Relaxed structures from a DFT study of Se on Te's site in free-standing monolayer 2H-MoTe2

They can include metastable forms and reference structures, such as a clean host or a free molecule. Learned potentials proposed many of the starting structures, and made any amorphous part.

A slab (Mo36SeTe71, charge -1, net moment 1 μB), relaxed in r2SCAN+rVV10:
108
Lattice="21.2375 0 0 -10.6187 18.3922 0 0 0 20" pbc="T T F"
Te 0.003 2.046 8.144
Te 3.543 2.047 8.239
Te 17.701 2.048 8.239
Te -1.768 5.11 8.24
Te 1.775 5.11 8.239
Te -8.848 17.372 8.238
Te 8.854 17.371 8.239
Te 7.083 2.046 8.262
Te 10.622 2.046 8.268
Te 14.162 2.046 8.264
Te 5.315 5.112 8.256
Te 8.854 5.111 8.27
Te 12.392 5.111 8.271
Te 15.93 5.112 8.258
Te -3.536 8.175 8.264
Te 0.004 8.181 8.252
Te 3.544 8.175 8.263
Te 7.084 8.176 8.269
Te 10.623 8.176 8.27
Te 14.162 8.176 8.271
Te -5.306 11.241 8.268
Te -1.767 11.242 8.268
Te 1.774 11.242 8.266
Te 5.314 11.241 8.268
Te 8.853 11.241 8.27
Te 12.393 11.241 8.27
Te -7.076 14.307 8.263
Te -3.536 14.306 8.266
Te 0.003 14.307 8.266
Te 3.543 14.306 8.267
Te 7.084 14.307 8.262
Te 10.622 14.305 8.255
Te -5.302 17.371 8.25
Te -1.765 17.372 8.266
Te 1.773 17.372 8.267
Te 5.309 17.37 8.251
Mo 3.537 0.005 10.028
Mo 17.707 0.005 10.029
Mo 0.004 0.059 10.003
Mo -1.718 3.039 10.003
Mo 1.724 3.039 10.003
Mo 5.302 3.069 10.045
Mo 15.943 3.068 10.046
Mo -3.531 6.122 10.047
Mo 0.004 6.127 10.03
Mo 3.54 6.121 10.045
Mo -8.853 15.338 10.044
Mo 8.86 15.336 10.044
Mo 7.076 0.002 10.052
Mo 10.623 0.003 10.059
Mo 14.169 0.001 10.053
Mo 8.85 3.066 10.059
Mo 12.394 3.066 10.06
Mo 7.078 6.13 10.057
Mo 10.623 6.134 10.063
Mo 14.167 6.13 10.059
Mo -5.303 9.197 10.06
Mo -1.763 9.192 10.053
Mo 1.77 9.192 10.052
Mo 5.311 9.196 10.058
Mo 8.854 9.197 10.062
Mo 12.391 9.198 10.063
Mo -7.075 12.266 10.059
Mo -3.538 12.263 10.059
Mo 0.004 12.264 10.058
Mo 3.544 12.262 10.058
Mo 7.083 12.267 10.058
Mo 10.624 12.27 10.057
Mo -5.309 15.335 10.052
Mo -1.766 15.328 10.058
Mo 1.773 15.328 10.058
Mo 5.317 15.334 10.052
Se 0.004 2.046 11.579
Te 3.499 2.05 11.813
Te 7.068 2.046 11.842
Te 14.177 2.045 11.843
Te 17.746 2.05 11.816
Te -1.747 5.07 11.816
Te 1.756 5.071 11.814
Te 5.302 5.104 11.843
Te 15.944 5.104 11.845
Te -3.528 8.163 11.843
Te 0.004 8.157 11.839
Te 3.537 8.162 11.842
Te -1.765 11.236 11.847
Te 1.773 11.236 11.847
Te 5.313 11.241 11.85
Te 8.853 11.246 11.849
Te -7.084 14.32 11.841
Te -3.541 14.311 11.847
Te 3.548 14.31 11.846
Te 7.091 14.319 11.842
Te 10.622 14.32 11.844
Te -8.871 17.409 11.814
Te -5.323 17.383 11.837
Te -1.772 17.375 11.846
Te 1.779 17.374 11.847
Te 5.33 17.381 11.838
Te 8.878 17.407 11.814
Te 10.622 2.045 11.851
Te 8.849 5.109 11.85
Te 12.396 5.109 11.851
Te 7.08 8.173 11.85
Te 10.622 8.177 11.856
Te 14.166 8.174 11.851
Te -5.306 11.242 11.852
Te 12.392 11.247 11.851
Te 0.003 14.307 11.85

A slab (Mo36SeTe71, charge -1, net moment 1 μB), relaxed in rev-vdW-DF2:
108
Lattice="21.2289 0 0 -10.6145 18.3848 0 0 0 20" pbc="T T F"
Te 0.001 2.043 8.126
Te 3.54 2.045 8.219
Te 7.079 2.046 8.243
Te 14.158 2.045 8.249
Te 17.693 2.045 8.225
Te -1.769 5.107 8.222
Te 1.772 5.108 8.218
Te 5.312 5.11 8.234
Te 15.925 5.109 8.244
Te -3.536 8.173 8.249
Te 0.002 8.178 8.231
Te 3.543 8.173 8.241
Te 1.773 11.239 8.246
Te 5.314 11.236 8.248
Te -7.075 14.3 8.25
Te 0.003 14.304 8.246
Te 3.543 14.301 8.249
Te 7.082 14.3 8.247
Te 10.618 14.297 8.243
Te -8.846 17.362 8.223
Te -5.302 17.363 8.233
Te -1.765 17.367 8.249
Te 1.774 17.367 8.249
Te 5.309 17.363 8.236
Te 8.849 17.361 8.224
Te 10.62 2.047 8.251
Te 8.852 5.11 8.253
Te 12.389 5.109 8.257
Te 7.084 8.173 8.251
Te 10.622 8.173 8.255
Te 14.157 8.173 8.26
Te -5.305 11.237 8.255
Te -1.767 11.239 8.25
Te 8.851 11.235 8.256
Te 12.388 11.235 8.259
Te -3.536 14.302 8.25
Mo 3.533 0.005 10.026
Mo 7.071 0.004 10.048
Mo 17.701 0.004 10.03
Mo 0.001 0.058 10.002
Mo -1.717 3.037 10.002
Mo 1.722 3.038 9.998
Mo 5.298 3.068 10.039
Mo 15.937 3.067 10.048
Mo -3.529 6.12 10.047
Mo 0.003 6.125 10.025
Mo 3.537 6.12 10.038
Mo 1.771 9.189 10.046
Mo -8.85 15.331 10.048
Mo 8.855 15.329 10.047
Mo 10.619 0.005 10.056
Mo 14.164 0.002 10.052
Mo 8.846 3.063 10.055
Mo 12.391 3.064 10.06
Mo 7.075 6.127 10.053
Mo 10.62 6.132 10.063
Mo 14.163 6.127 10.062
Mo -5.299 9.194 10.063
Mo -1.762 9.19 10.051
Mo 5.309 9.191 10.053
Mo 8.853 9.191 10.062
Mo 12.386 9.192 10.067
Mo -7.072 12.262 10.063
Mo -3.536 12.26 10.059
Mo 0.005 12.262 10.054
Mo 3.545 12.257 10.054
Mo 7.08 12.26 10.058
Mo 10.619 12.263 10.061
Mo -5.309 15.329 10.052
Mo -1.764 15.323 10.055
Mo 1.772 15.322 10.054
Mo 5.316 15.327 10.051
Se 0.004 2.045 11.593
Te 17.74 2.048 11.832
Te 3.496 2.05 11.824
Te -1.745 5.068 11.829
Te 1.754 5.068 11.823
Te 0.006 8.154 11.849
Te -8.869 17.402 11.83
Te 8.875 17.4 11.831
Te 7.063 2.047 11.853
Te 10.617 2.045 11.865
Te 14.171 2.043 11.859
Te 5.297 5.102 11.853
Te 8.844 5.106 11.863
Te 12.391 5.106 11.868
Te 15.939 5.101 11.863
Te -3.524 8.16 11.859
Te 3.535 8.159 11.851
Te 7.076 8.169 11.862
Te 10.618 8.171 11.874
Te 14.162 8.17 11.87
Te -5.302 11.239 11.869
Te -1.762 11.233 11.859
Te 1.773 11.231 11.856
Te 5.311 11.235 11.863
Te 8.848 11.239 11.867
Te 12.387 11.241 11.87
Te -7.081 14.316 11.86
Te -3.538 14.308 11.861
Te 0.004 14.303 11.863
Te 3.546 14.303 11.858
Te 7.087 14.311 11.859
Te 10.617 14.314 11.863
Te -5.322 17.378 11.851
Te -1.772 17.37 11.858
Te 1.778 17.367 11.86
Te 5.329 17.373 11.854
